Relaxed point defects in NaAlSiTeSe3 (P1)

Each is one defect in a periodic cell, named by the atoms that it adds and removes. Nearby atoms may have rearranged, and its site needn't be the most stable one. Unless it was free, the lattice is the bulk crystal's, which may come from another functional.

One Se vacancy (Al7Na7Se20Si7Te7, charge +2), loosely relaxed in r2SCAN+rVV10:
48
Lattice="-4.5259 1.7167 -9.777 9.6702 -2.8517 -4.473 -5.837 -10.2716 4.5778" pbc="T T T"
Se 1.402 -2.432 -11.201
Si 3.655 -2.4 -10.76
Te -1.935 0.141 -10.639
Na -0.313 -11.107 -9.103
Se -1.957 -3.225 -8.922
Se 4.124 -3.454 -8.77
Na 1.038 -3.993 -8.691
Al -2.381 -7.565 -8.535
Al -1.189 -0.993 -8.413
Al 5.064 -1.331 -8.18
Al 2.35 -7.689 -8.053
Se -5.127 -0.645 -8.108
Se -0.064 -6.925 -7.97
Se 1.159 -0.829 -7.948
Se -3.253 -6.524 -6.561
Se -1.953 0.045 -6.411
Si -7.349 -6.051 -6.259
Si -1.076 -6.185 -5.976
Te -1.205 -10.371 -5.872
Se 2.671 -7.024 -5.769
Te -6.453 -3.722 -5.747
Te 5.874 -4.326 -5.608
Te -0.354 -3.834 -5.607
Si 4.686 -6.372 -5.107
Na -3.437 -8.546 -4.285
Se -7.113 -7.099 -4.203
Se -0.546 -7.269 -4.051
Se 0.902 -0.823 -4.085
Na -2.177 -1.666 -4.021
Na 2.951 -9.228 -3.742
Na 3.898 -2.071 -3.748
Se 5.723 -7.549 -3.57
Al 0.379 -5.13 -3.457
Al 6.768 -5.356 -3.285
Se 1.55 -11.674 -2.983
Se 2.72 -4.845 -3.027
Se -1.557 -10.605 -1.575
Se 4.637 -10.772 -1.525
Si -5.531 -10.095 -1.494
Se -0.405 -4.277 -1.37
Te -4.627 -7.744 -1.276
Si 0.69 -10.518 -1.193
Si 1.847 -3.959 -1.09
Te 1.561 -8.153 -1.028
Se 1.312 -11.471 0.813
Al -4.056 -8.917 0.997
Na -0.194 -6.216 1.015
Se -1.778 -8.7 1.717

One Se vacancy (Al7Na7Se20Si7Te7, charge -2), relaxed in r2SCAN+rVV10:
48
Lattice="-4.5259 1.7167 -9.777 9.6702 -2.8517 -4.473 -5.837 -10.2716 4.5778" pbc="T T T"
Se 1.288 -3.011 -10.92
Si 3.5 -2.561 -10.661
Te -2.005 0.139 -10.552
Se -2.259 -3.234 -8.935
Na -0.3 -10.859 -8.835
Se 4.301 -3.458 -8.689
Al -2.45 -7.394 -8.476
Al -1.363 -1.096 -8.331
Na 1.753 -4.938 -8.194
Se -5.248 -0.501 -8.116
Se -0.139 -7.284 -7.889
Se 0.979 -0.884 -7.83
Se -3.327 -6.478 -6.451
Se 3.088 -6.766 -6.26
Si 5.457 -6.511 -6.263
Si -7.258 -6.092 -6.2
Se -2.148 -0.209 -6.247
Si -1.09 -6.335 -6.036
Si 0.099 0.08 -5.941
Te -1.684 -10.4 -5.805
Te -0.33 -3.952 -5.772
Te -6.219 -3.863 -5.839
Te 5.833 -3.922 -5.32
Na -3.98 -8.397 -4.269
Se -6.926 -7.287 -4.296
Se -0.522 -7.309 -4.047
Se 0.807 -0.866 -3.945
Na 3.082 -8.286 -3.775
Na 3.851 -2.034 -3.767
Al -0.813 -11.504 -3.606
Al 0.38 -5.143 -3.569
Al -5.332 -5.303 -3.53
Al 6.594 -5.385 -3.352
Na -2.144 -1.862 -3.447
Se 1.511 -11.179 -3.137
Se 2.688 -4.881 -3.025
Se -1.647 -10.502 -1.601
Se -0.517 -4.116 -1.602
Se 4.676 -10.668 -1.407
Si 0.604 -10.315 -1.223
Te -4.932 -7.814 -1.187
Si 1.733 -3.942 -1.155
Te 1.388 -7.946 -0.928
Se -3.674 -4.709 0.364
Se 1.244 -11.289 0.764
Na -0.856 -5.876 0.864
Al -4.208 -8.9 1.086
Se -1.891 -8.749 1.625

One Se vacancy (Al7Na7Se20Si7Te7, charge +1, atomic moments summing to 0.5 μB), relaxed in r2SCAN+rVV10:
48
Lattice="-4.5259 1.7167 -9.777 9.6702 -2.8517 -4.473 -5.837 -10.2716 4.5778" pbc="T T T"
Se 1.359 -2.561 -11.203
Si 3.603 -2.44 -10.761
Te -1.93 0.129 -10.651
Na -0.362 -11.13 -9.122
Se -2.057 -3.208 -8.878
Se 4.136 -3.441 -8.759
Na 1.015 -4.024 -8.639
Al -2.432 -7.559 -8.478
Al -1.246 -0.994 -8.399
Se -5.15 -0.644 -8.103
Se 1.112 -0.835 -7.956
Al 2.334 -7.714 -7.948
Se -0.094 -6.939 -7.943
Se -3.267 -6.544 -6.476
Se -1.978 0.034 -6.377
Si -7.389 -6.036 -6.217
Te -1.314 -10.38 -5.896
Si -1.076 -6.208 -5.943
Se 2.878 -6.922 -5.807
Si 5.188 -6.755 -5.758
Te -6.507 -3.731 -5.672
Te 5.947 -4.346 -5.613
Te -0.372 -3.848 -5.584
Na -3.414 -8.541 -4.204
Se -7.183 -7.117 -4.181
Se 0.926 -0.812 -4.087
Se -0.491 -7.297 -4.04
Se 5.913 -7.642 -3.754
Na 3.932 -2.274 -3.806
Na -2.046 -1.523 -3.821
Al -0.779 -11.572 -3.632
Na 3.128 -8.893 -3.576
Al 6.733 -5.424 -3.352
Al 0.409 -5.143 -3.448
Se 1.556 -11.438 -3.091
Se 2.731 -4.938 -2.945
Se -1.578 -10.647 -1.571
Se 4.601 -10.758 -1.524
Si -5.554 -10.098 -1.493
Se -0.436 -4.209 -1.419
Te -4.651 -7.754 -1.269
Si 0.667 -10.465 -1.216
Si 1.817 -3.967 -1.092
Te 1.453 -8.088 -0.919
Se 1.311 -11.466 0.766
Al -4.059 -8.895 1.01
Na -0.492 -6.031 0.996
Se -1.796 -8.68 1.761

One Se vacancy (Al7Na7Se20Si7Te7, charge -1, atomic moments summing to 0.4 μB), relaxed in r2SCAN+rVV10:
48
Lattice="-4.5259 1.7167 -9.777 9.6702 -2.8517 -4.473 -5.837 -10.2716 4.5778" pbc="T T T"
Se 1.279 -2.949 -10.975
Si 3.503 -2.556 -10.685
Te -1.968 0.167 -10.573
Se -2.267 -3.199 -8.938
Na -0.235 -10.879 -8.794
Se 4.275 -3.474 -8.712
Al -2.477 -7.464 -8.448
Na 1.616 -4.844 -8.257
Al -1.343 -1.068 -8.345
Se -5.243 -0.535 -8.127
Se -0.16 -7.303 -7.884
Se 1.004 -0.888 -7.849
Se -3.331 -6.522 -6.423
Se -2.103 -0.127 -6.275
Se 2.929 -6.749 -6.151
Si 5.314 -6.617 -6.154
Si -7.222 -6.058 -6.209
Si -1.094 -6.348 -6.021
Si 0.15 0.126 -5.979
Te -1.626 -10.414 -5.829
Te -0.357 -3.951 -5.771
Te -6.225 -3.799 -5.805
Te 5.898 -4.085 -5.455
Na -3.887 -8.508 -4.303
Se -6.781 -7.196 -4.268
Se 5.915 -7.599 -4.026
Se -0.527 -7.302 -4.02
Se 0.842 -0.816 -3.981
Na 3.9 -2.118 -3.805
Na 3.001 -8.414 -3.682
Al -0.803 -11.529 -3.616
Al 0.38 -5.131 -3.568
Na -2.041 -1.812 -3.582
Al -5.639 -5.093 -3.49
Al 6.613 -5.414 -3.356
Se 1.521 -11.21 -3.124
Se 2.686 -4.855 -3.009
Se -1.65 -10.555 -1.601
Se -0.518 -4.074 -1.609
Se 4.712 -10.685 -1.363
Si 0.595 -10.344 -1.22
Te -4.858 -7.774 -1.172
Si 1.729 -3.901 -1.151
Te 1.37 -7.972 -0.885
Se 1.227 -11.363 0.748
Na -0.83 -5.881 0.809
Al -4.165 -8.871 1.1
Se -1.843 -8.693 1.633

One Te vacancy (Al7Na7Se21Si7Te6, charge -2), relaxed in r2SCAN+rVV10:
48
Lattice="-4.5259 1.7167 -9.777 9.6702 -2.8517 -4.473 -5.837 -10.2716 4.5778" pbc="T T T"
Se 4.224 -3.239 -12.668
Se 1.231 -2.916 -10.692
Si 3.443 -2.541 -10.676
Te -1.89 0.111 -10.637
Se -2.252 -3.205 -8.876
Se 4.351 -3.553 -8.764
Na -0.029 -11.019 -8.537
Al -2.425 -7.506 -8.49
Al -1.255 -1.07 -8.385
Na 1.631 -4.728 -8.323
Al 5.051 -1.356 -8.146
Se -0.103 -7.27 -7.959
Se 1.043 -0.772 -7.802
Se -3.265 -6.551 -6.478
Se -2.158 -0.072 -6.398
Se 3.205 -6.5 -6.316
Si -7.306 -6.088 -6.217
Si -1.025 -6.335 -6.09
Si 5.63 -6.205 -5.959
Te -6.428 -3.759 -6.002
Te -0.238 -3.951 -5.802
Te -1.649 -10.403 -5.694
Na -2.694 -2.315 -4.309
Se -6.73 -7.068 -4.221
Se -0.332 -7.322 -4.129
Se 0.679 -0.86 -3.968
Na -3.572 -8.157 -3.929
Na 2.961 -8.197 -3.862
Se 5.855 -7.503 -3.949
Al -5.722 -4.903 -3.711
Na 4.385 -2.458 -3.575
Al 0.39 -5.104 -3.541
Al 6.214 -5.018 -3.491
Se -3.425 -5.03 -3.317
Se 1.527 -11.297 -3.082
Se 2.702 -4.918 -2.958
Se -0.484 -4.081 -1.569
Se -1.631 -10.856 -1.45
Si -5.745 -10.092 -1.359
Se 4.637 -10.867 -1.249
Si 0.607 -10.463 -1.176
Si 1.755 -3.949 -1.102
Te -4.923 -7.717 -0.996
Te 1.284 -8.048 -0.893
Na -1.142 -5.964 0.638
Se 1.344 -11.442 0.766
Al -4.26 -8.991 1.178
Se -1.916 -8.779 1.668

One Te vacancy (Al7Na7Se21Si7Te6, charge -1, atomic moments summing to 0.4 μB), loosely relaxed in r2SCAN+rVV10:
48
Lattice="-4.5259 1.7167 -9.777 9.6702 -2.8517 -4.473 -5.837 -10.2716 4.5778" pbc="T T T"
Se 4.233 -3.28 -12.731
Se 1.226 -2.822 -10.878
Si 3.463 -2.499 -10.74
Te -1.905 0.134 -10.637
Se -2.196 -3.207 -8.901
Se 4.28 -3.54 -8.817
Na -0.018 -10.964 -8.593
Al -2.453 -7.518 -8.459
Na 1.53 -4.7 -8.399
Al -1.248 -1.057 -8.404
Al 5.028 -1.353 -8.164
Se -0.123 -7.286 -7.948
Se 1.054 -0.775 -7.828
Se -3.273 -6.536 -6.441
Se -2.146 -0.039 -6.426
Se 3.164 -6.528 -6.229
Si -7.292 -6.07 -6.219
Si -1.027 -6.333 -6.079
Te -6.42 -3.732 -5.971
Si 5.523 -6.264 -5.775
Te -0.222 -3.953 -5.811
Te -1.605 -10.392 -5.747
Na -2.642 -2.212 -4.411
Se -6.684 -7.031 -4.218
Se -0.368 -7.315 -4.103
Se 0.664 -0.848 -3.984
Na -3.561 -8.173 -3.937
Na 2.844 -8.344 -3.834
Se 5.821 -7.661 -3.84
Al -5.735 -4.849 -3.679
Al 0.415 -5.104 -3.556
Al 6.34 -5.317 -3.414
Na 4.385 -2.366 -3.446
Se -3.427 -4.784 -3.216
Se 1.507 -11.318 -3.086
Se 2.73 -4.907 -2.981
Se -0.453 -4.104 -1.569
Se -1.649 -10.879 -1.459
Si -5.734 -10.1 -1.385
Se 4.65 -10.851 -1.257
Si 0.585 -10.473 -1.181
Si 1.784 -3.941 -1.115
Te -4.917 -7.739 -1.032
Te 1.276 -8.063 -0.876
Na -1.02 -6.015 0.669
Se 1.321 -11.457 0.764
Al -4.25 -8.983 1.169
Se -1.907 -8.775 1.672

One Al vacancy (Al6Na7Se21Si7Te7, charge -3), relaxed in r2SCAN+rVV10:
48
Lattice="-4.5259 1.7167 -9.777 9.6702 -2.8517 -4.473 -5.837 -10.2716 4.5778" pbc="T T T"
Se 1.29 -2.848 -11.006
Si 3.511 -2.477 -10.693
Te -1.965 0.117 -10.553
Se -2.225 -3.262 -8.901
Se 4.265 -3.477 -8.757
Na -0.09 -10.805 -8.7
Al -2.46 -7.467 -8.505
Al -1.298 -1.129 -8.357
Al 4.961 -1.274 -8.169
Na 2.101 -5.423 -8.149
Se -5.216 -0.424 -8.141
Se -0.15 -7.409 -7.946
Se 1.025 -0.825 -7.877
Se -3.271 -6.313 -6.604
Se -2.114 -0.181 -6.305
Si -7.256 -6.068 -6.213
Te -6.338 -3.804 -6.196
Si -1.036 -6.315 -6.13
Si 5.113 -6.615 -5.952
Si 0.134 0.082 -6
Se 2.929 -6.992 -5.911
Te -0.041 -4.019 -5.917
Te -1.65 -10.353 -5.763
Te 5.844 -4.171 -5.443
Se -6.946 -7.245 -4.35
Se -0.623 -7.271 -4.091
Se 0.772 -0.904 -4.008
Na -4.116 -6.99 -3.945
Na -2.135 -1.826 -3.684
Al 0.433 -5.161 -3.611
Na 4.073 -2.221 -3.56
Na 3.23 -8.56 -3.485
Al 6.662 -5.417 -3.313
Se -3.475 -4.312 -3.335
Se 1.458 -11.305 -3.095
Se 2.726 -4.993 -2.96
Se -0.452 -4.126 -1.637
Se -1.692 -10.656 -1.527
Se 4.63 -10.758 -1.426
Si 0.55 -10.422 -1.199
Te -4.959 -7.823 -1.092
Si 1.782 -3.974 -1.125
Te 1.326 -8.039 -0.957
Se -3.672 -4.74 0.484
Na -0.94 -6.063 0.655
Se 1.218 -11.38 0.784
Al -4.197 -8.989 1.116
Se -1.899 -8.847 1.623

One Al vacancy (Al6Na7Se21Si7Te7, charge -2, atomic moments summing to 0.6 μB), relaxed in r2SCAN+rVV10:
48
Lattice="-4.5259 1.7167 -9.777 9.6702 -2.8517 -4.473 -5.837 -10.2716 4.5778" pbc="T T T"
Se 1.269 -2.992 -11.028
Si 3.476 -2.529 -10.717
Te -1.999 0.154 -10.571
Se -2.256 -3.207 -8.927
Se 4.259 -3.472 -8.767
Na -0.035 -10.776 -8.63
Al -2.443 -7.498 -8.539
Al -1.321 -1.067 -8.357
Se -5.231 -0.463 -8.168
Na 1.958 -5.21 -8.026
Se -0.14 -7.384 -7.943
Se 1.008 -0.789 -7.865
Se -3.291 -6.397 -6.613
Se -2.117 -0.152 -6.282
Si -1.063 -6.319 -6.131
Si -7.157 -6.164 -6.118
Si 4.996 -6.604 -5.98
Si 0.135 0.122 -5.975
Se 2.825 -6.942 -5.852
Te -0.149 -3.983 -5.887
Te -1.726 -10.387 -5.802
Te -6.163 -3.867 -5.842
Te 5.834 -4.204 -5.533
Se -6.819 -7.353 -4.29
Se -0.644 -7.278 -4.093
Se 0.804 -0.841 -3.977
Na -3.884 -7.378 -3.949
Na -2.108 -1.974 -3.774
Na 3.992 -2.175 -3.666
Al -0.868 -11.528 -3.63
Al 0.416 -5.168 -3.619
Na 3.227 -8.583 -3.494
Se -3.817 -4.367 -3.524
Al 6.653 -5.423 -3.383
Se 1.467 -11.279 -3.14
Se 2.695 -4.939 -2.977
Se -0.507 -4.138 -1.656
Se -1.683 -10.62 -1.569
Se 4.761 -10.669 -1.357
Si 0.563 -10.398 -1.244
Si 1.731 -3.924 -1.155
Te -4.929 -7.781 -1.068
Te 1.353 -8.023 -0.965
Se -3.648 -4.768 0.381
Se 1.236 -11.402 0.715
Na -0.712 -5.933 0.858
Al -4.142 -8.922 1.139
Se -1.828 -8.754 1.64

One Si vacancy (Al7Na7Se21Si6Te7, charge -4), relaxed in r2SCAN+rVV10:
48
Lattice="-4.5259 1.7167 -9.777 9.6702 -2.8517 -4.473 -5.837 -10.2716 4.5778" pbc="T T T"
Se 1.295 -2.893 -11.067
Si 3.503 -2.563 -10.775
Te -1.857 0.11 -10.636
Se -2.15 -3.207 -8.942
Se 4.259 -3.464 -8.766
Na -0.081 -11.045 -8.683
Al -2.539 -7.359 -8.546
Al -1.254 -1.052 -8.369
Na 1.636 -4.829 -8.283
Se -5.224 -0.592 -8.157
Se -0.224 -7.207 -8.048
Se 1.055 -0.701 -7.846
Se -3.334 -6.417 -6.523
Se 2.756 -6.595 -6.293
Se -2.103 -0.153 -6.318
Si -1.083 -6.281 -6.146
Si -7.277 -6.055 -6.102
Te -1.622 -10.407 -5.875
Te -0.304 -3.903 -5.788
Te -6.32 -3.779 -5.819
Te 6.121 -4.091 -5.512
Se -0.444 -7.325 -4.194
Se -6.758 -7.076 -4.139
Se 0.782 -0.86 -3.964
Na 3.163 -8.01 -3.914
Na -3.605 -7.882 -3.936
Na 4.19 -2.373 -3.895
Al -0.808 -11.539 -3.661
Na -2.647 -2.434 -3.693
Al 0.353 -5.146 -3.591
Se 5.966 -7.822 -3.539
Al 6.556 -5.591 -3.509
Al -5.667 -4.825 -3.412
Se 1.495 -11.144 -3.189
Se -3.391 -5.113 -3.231
Se 2.687 -4.883 -3.063
Se -1.68 -10.585 -1.636
Se -0.46 -4.159 -1.564
Si 0.567 -10.331 -1.275
Si -5.7 -10.099 -1.343
Se 4.65 -10.87 -1.21
Si 1.787 -3.952 -1.163
Te 1.265 -7.93 -0.997
Te -4.908 -7.738 -0.975
Se 1.203 -11.27 0.713
Na -1.033 -5.943 0.82
Al -4.218 -8.952 1.218
Se -1.9 -8.759 1.753

One Si vacancy (Al7Na7Se21Si6Te7, charge -3, atomic moments summing to 0.6 μB), relaxed in r2SCAN+rVV10:
48
Lattice="-4.5259 1.7167 -9.777 9.6702 -2.8517 -4.473 -5.837 -10.2716 4.5778" pbc="T T T"
Se 1.215 -2.885 -11.056
Si 3.429 -2.506 -10.842
Te -1.908 0.129 -10.568
Se 4.237 -3.452 -8.883
Se -2.22 -3.205 -8.887
Al -2.449 -7.498 -8.558
Na 0.083 -10.972 -8.541
Na 1.605 -4.774 -8.377
Al -1.271 -1.066 -8.334
Se -5.384 -0.456 -8.308
Se -0.133 -7.251 -8.014
Se 1.042 -0.712 -7.827
Se -3.284 -6.551 -6.544
Se 3.105 -6.338 -6.327
Se -2.117 -0.134 -6.296
Si -1.051 -6.314 -6.136
Si -7.239 -6.038 -6.099
Te -1.683 -10.374 -5.886
Te -6.269 -3.755 -5.865
Te -0.279 -3.931 -5.813
Te 5.597 -4.361 -5.533
Se -0.31 -7.341 -4.209
Se -6.683 -6.978 -4.092
Se 0.783 -0.849 -3.951
Na -3.523 -7.93 -3.869
Na 3.134 -7.92 -3.923
Na -2.596 -2.359 -3.771
Na 4.06 -2.228 -3.8
Al -0.836 -11.542 -3.701
Al 0.304 -5.113 -3.556
Se 5.939 -7.906 -3.499
Al -5.513 -4.788 -3.514
Al 6.436 -5.666 -3.438
Se -3.254 -5.103 -3.308
Se 1.477 -11.266 -3.195
Se 2.627 -4.831 -2.989
Se -1.674 -10.579 -1.66
Se -0.529 -4.143 -1.532
Si 0.579 -10.37 -1.309
Si -5.705 -10.087 -1.333
Se 4.69 -10.875 -1.163
Si 1.714 -3.925 -1.092
Te 1.352 -7.997 -0.978
Te -4.918 -7.722 -0.945
Se 1.22 -11.394 0.641
Na -1.017 -6.011 0.781
Al -4.21 -8.942 1.244
Se -1.879 -8.788 1.774

One interstitial Se atom (Al7Na7Se22Si7Te7, charge -2), relaxed in r2SCAN+rVV10:
50
Lattice="-4.5259 1.7167 -9.777 9.6702 -2.8517 -4.473 -5.837 -10.2716 4.5778" pbc="T T T"
Se 1.363 -2.554 -11.49
Si 3.526 -2.529 -10.802
Te -2.026 0.006 -10.587
Te 2.852 -6.546 -10.246
Na -0.348 -11.287 -8.922
Se -2.021 -3.306 -8.82
Na 0.895 -4.242 -8.73
Se 3.905 -3.38 -8.681
Al -2.591 -7.409 -8.429
Al -1.285 -1.061 -8.357
Na -4.954 -4.116 -8.336
Se -0.285 -7.078 -7.91
Se -5.093 -0.885 -7.877
Se 1.062 -0.821 -7.944
Se -3.446 -6.438 -6.399
Si -7.441 -6.071 -6.26
Se -2.024 -0.119 -6.295
Se 2.636 -7.314 -5.968
Si -1.191 -6.235 -5.987
Si 0.238 0.088 -6.001
Te -1.444 -10.419 -5.917
Si 4.787 -6.552 -5.71
Se 4.748 -4.349 -5.519
Te -0.397 -3.915 -5.522
Se -6.848 -7.189 -4.345
Na -3.589 -8.429 -4.161
Se -0.665 -7.361 -4.062
Se 0.976 -0.918 -4.097
Se 5.908 -7.357 -3.907
Al 6.845 -5.038 -3.927
Na -2.977 -1.767 -3.819
Al -0.915 -11.518 -3.612
Al -6.113 -5.02 -3.612
Na 4.177 -2.268 -3.514
Na 3.271 -8.724 -3.372
Al 0.318 -5.276 -3.391
Se 1.417 -11.188 -3.185
Se -3.84 -4.518 -3.148
Se 2.642 -4.963 -2.922
Se -1.672 -10.661 -1.513
Se 4.549 -10.927 -1.448
Se -0.493 -4.602 -1.269
Te -1.43 -1.148 -1.323
Si 0.576 -10.387 -1.224
Te -4.792 -7.809 -1.188
Si 1.708 -4.126 -1.033
Te 1.321 -8.015 -0.918
Se 1.202 -11.324 0.781
Al -4.134 -8.996 1.03
Se -1.868 -8.599 1.647

One interstitial Se atom (Al7Na7Se22Si7Te7, charge -1, atomic moments summing to 0.6 μB), relaxed in r2SCAN+rVV10:
50
Lattice="-4.5259 1.7167 -9.777 9.6702 -2.8517 -4.473 -5.837 -10.2716 4.5778" pbc="T T T"
Se 1.387 -2.574 -11.438
Si 3.555 -2.506 -10.747
Te -2.083 0.039 -10.591
Te 2.891 -6.551 -10.308
Na -0.543 -11.229 -9.031
Se -1.968 -3.282 -8.832
Na 0.927 -4.309 -8.733
Se 3.954 -3.418 -8.668
Al -2.554 -7.436 -8.416
Na -4.897 -4.29 -8.399
Al -1.277 -1.022 -8.363
Al 4.934 -1.279 -8.148
Se -0.254 -7.108 -7.895
Se -5.048 -0.853 -7.865
Se 1.062 -0.791 -7.927
Se -3.423 -6.442 -6.405
Se -2.041 -0.025 -6.338
Si -7.446 -6.083 -6.219
Se 2.681 -7.113 -5.999
Si -1.17 -6.24 -5.987
Te -1.429 -10.414 -5.867
Si 4.862 -6.469 -5.743
Se 4.855 -4.23 -5.54
Te -0.376 -3.905 -5.543
Se -6.862 -7.139 -4.272
Na -3.604 -8.408 -4.159
Na -2.896 -1.931 -4.216
Se -0.636 -7.346 -4.052
Se 0.88 -0.885 -4.069
Se 5.857 -7.399 -3.911
Al 6.935 -5.236 -3.693
Al -6.095 -4.954 -3.626
Na 3.14 -8.734 -3.483
Na 4.088 -2.191 -3.53
Al 0.331 -5.251 -3.404
Se -3.804 -4.487 -3.158
Se 1.431 -11.272 -3.107
Se 2.662 -4.96 -2.94
Se -1.683 -10.652 -1.495
Se 4.53 -10.89 -1.416
Si -5.62 -10.136 -1.421
Te -1.756 -1.326 -1.361
Se -0.444 -4.584 -1.255
Si 0.565 -10.406 -1.18
Te -4.784 -7.778 -1.161
Si 1.758 -4.117 -1.038
Te 1.337 -8.037 -0.898
Se 1.181 -11.348 0.83
Al -4.172 -8.979 1.066
Se -1.896 -8.682 1.705

One interstitial Te atom (Al7Na7Se21Si7Te8, charge -2), relaxed in r2SCAN+rVV10:
50
Lattice="-4.5259 1.7167 -9.777 9.6702 -2.8517 -4.473 -5.837 -10.2716 4.5778" pbc="T T T"
Se 1.205 -2.477 -11.125
Si 3.436 -2.354 -10.683
Te -1.852 0.133 -10.638
Te 2.36 -6.488 -10.457
Se -2.024 -3.241 -8.97
Na 0.948 -4.377 -8.726
Se 3.881 -3.269 -8.656
Al -2.421 -7.574 -8.494
Na 0.338 -11.08 -8.377
Al -1.228 -1.048 -8.393
Na -4.946 -3.799 -8.084
Se -5.325 -0.49 -8.078
Se -0.119 -7.287 -7.936
Se 1.07 -0.755 -7.855
Se 3.059 -6.723 -6.475
Se -3.299 -6.595 -6.509
Se -2.138 -0.148 -6.385
Si -7.539 -6.051 -6.235
Si -1.062 -6.348 -6.092
Si 0.088 0.094 -5.961
Te -1.552 -10.271 -5.864
Si 5.208 -6.734 -5.775
Te -0.082 -4.041 -5.793
Te 6.019 -4.294 -5.647
Te -3.813 -3.097 -5.346
Se -6.521 -6.874 -4.359
Na 2.513 -8.555 -4.108
Se -0.449 -7.347 -4.089
Al -5.443 -4.585 -4.073
Se 0.876 -1 -4.075
Na -3.71 -8.239 -4.038
Na 4.033 -2.187 -3.868
Al -0.981 -11.442 -3.592
Se 5.55 -7.456 -3.633
Al 0.434 -5.188 -3.532
Na -1.704 -2.282 -3.42
Al 6.538 -5.31 -3.31
Se 1.374 -11.31 -3.154
Se 2.757 -4.864 -3.067
Se -3.363 -5.288 -2.638
Se -1.69 -10.435 -1.543
Se -0.363 -4.239 -1.469
Se 4.47 -11.29 -1.21
Si 0.581 -10.334 -1.244
Si 1.885 -3.951 -1.168
Te -5.04 -7.827 -1.003
Te 1.495 -8.03 -0.934
Se 1.138 -11.411 0.702
Al -4.263 -9.056 1.16
Se -1.991 -8.547 1.631

One interstitial Te atom (Al7Na7Se21Si7Te8, charge -1, atomic moments summing to 0.6 μB), relaxed in r2SCAN+rVV10:
50
Lattice="-4.5259 1.7167 -9.777 9.6702 -2.8517 -4.473 -5.837 -10.2716 4.5778" pbc="T T T"
Se 1.344 -2.62 -11.043
Si 3.593 -2.449 -10.673
Te -1.747 0.182 -10.594
Te 1.943 -6.336 -10.5
Se -1.936 -3.219 -8.962
Se 4.194 -3.396 -8.66
Na 0.226 -11.05 -8.455
Al -1.166 -1.046 -8.375
Al -2.436 -7.574 -8.312
Na 1.255 -4.206 -8.31
Se -5.2 -0.491 -8.108
Se -0.121 -7.259 -7.805
Se 1.131 -0.821 -7.761
Se 3.133 -6.602 -6.61
Se -2.091 -0.123 -6.363
Se -3.263 -6.934 -6.17
Si -7.586 -5.954 -6.192
Te -4.587 -3.66 -6.228
Si -1.065 -6.455 -5.909
Si 5.294 -6.532 -5.912
Si 0.139 0.095 -5.902
Te -1.452 -10.362 -5.799
Te -0.408 -4.01 -5.673
Te 6.167 -4.172 -5.603
Se -6.626 -6.884 -4.332
Na -2.637 -2.185 -4.209
Na 2.614 -8.424 -4.071
Al -5.465 -4.77 -4.087
Se 0.757 -0.949 -3.966
Se 5.679 -7.461 -3.851
Se -0.243 -7.323 -3.928
Na 4.08 -2.148 -3.76
Na -3.206 -8.438 -3.599
Al -0.807 -11.496 -3.545
Al 0.465 -5.065 -3.47
Al 6.666 -5.335 -3.301
Se 1.5 -11.172 -3.054
Se -3.288 -4.937 -2.979
Se 2.802 -4.811 -3.041
Se -1.648 -10.51 -1.518
Se -0.307 -4.056 -1.453
Se 4.433 -11.192 -1.162
Si 0.611 -10.291 -1.139
Si 1.951 -3.893 -1.117
Te -4.988 -7.793 -0.988
Te 1.421 -7.962 -0.699
Na -1.077 -6.003 0.635
Se 1.164 -11.402 0.795
Al -4.314 -9.032 1.231
Se -2.028 -8.553 1.713

One interstitial Al atom (Al8Na7Se21Si7Te7, charge +3), relaxed in r2SCAN+rVV10:
50
Lattice="-4.5259 1.7167 -9.777 9.6702 -2.8517 -4.473 -5.837 -10.2716 4.5778" pbc="T T T"
Se 4.169 -3.291 -12.543
Se 1.081 -2.621 -10.874
Si 3.331 -2.425 -10.611
Te -2.173 0.244 -10.345
Na -0.042 -5.244 -10.062
Se -2.297 -3.228 -8.871
Na -0.302 -10.813 -8.693
Se 4.14 -3.569 -8.634
Al -2.36 -7.462 -8.393
Al -1.348 -1.093 -8.241
Se 0.038 -7.47 -8.06
Al 5.07 -1.353 -8.001
Se 0.998 -0.778 -7.859
Al 3.034 -4.474 -6.599
Se 3.077 -6.913 -6.368
Se -2.89 -6.241 -6.399
Si -7.219 -6.046 -6.355
Si -0.63 -6.406 -6.173
Te -6.412 -3.657 -6.131
Se -2.117 -0.277 -6.13
Te 0.447 -4.005 -6.032
Si 5.346 -6.695 -5.865
Si 0.133 0.096 -5.935
Te -1.5 -10.444 -5.615
Te 5.557 -4.174 -5.474
Se -6.501 -7.052 -4.415
Na -3.618 -8.34 -4.159
Se -0.092 -7.335 -4.159
Al -5.619 -4.888 -4.026
Se 0.938 -0.868 -4.002
Se 5.822 -7.584 -3.829
Na 2.8 -8.935 -3.704
Al 0.625 -5.147 -3.541
Na -1.838 -1.752 -3.501
Se -3.356 -4.598 -3.29
Al 6.356 -5.334 -3.128
Na 4.16 -1.56 -3.081
Se 1.557 -11.542 -2.896
Se 2.844 -4.725 -2.84
Se -0.47 -4.111 -1.688
Se 4.719 -10.784 -1.382
Se -1.598 -10.747 -1.382
Si 0.657 -10.505 -1.055
Te -4.941 -7.778 -1.148
Si 1.719 -3.838 -1.035
Te 1.398 -8.087 -0.878
Na -0.747 -6.012 0.652
Se 1.289 -11.382 0.98
Al -4.143 -8.921 1.056
Se -1.801 -8.7 1.541
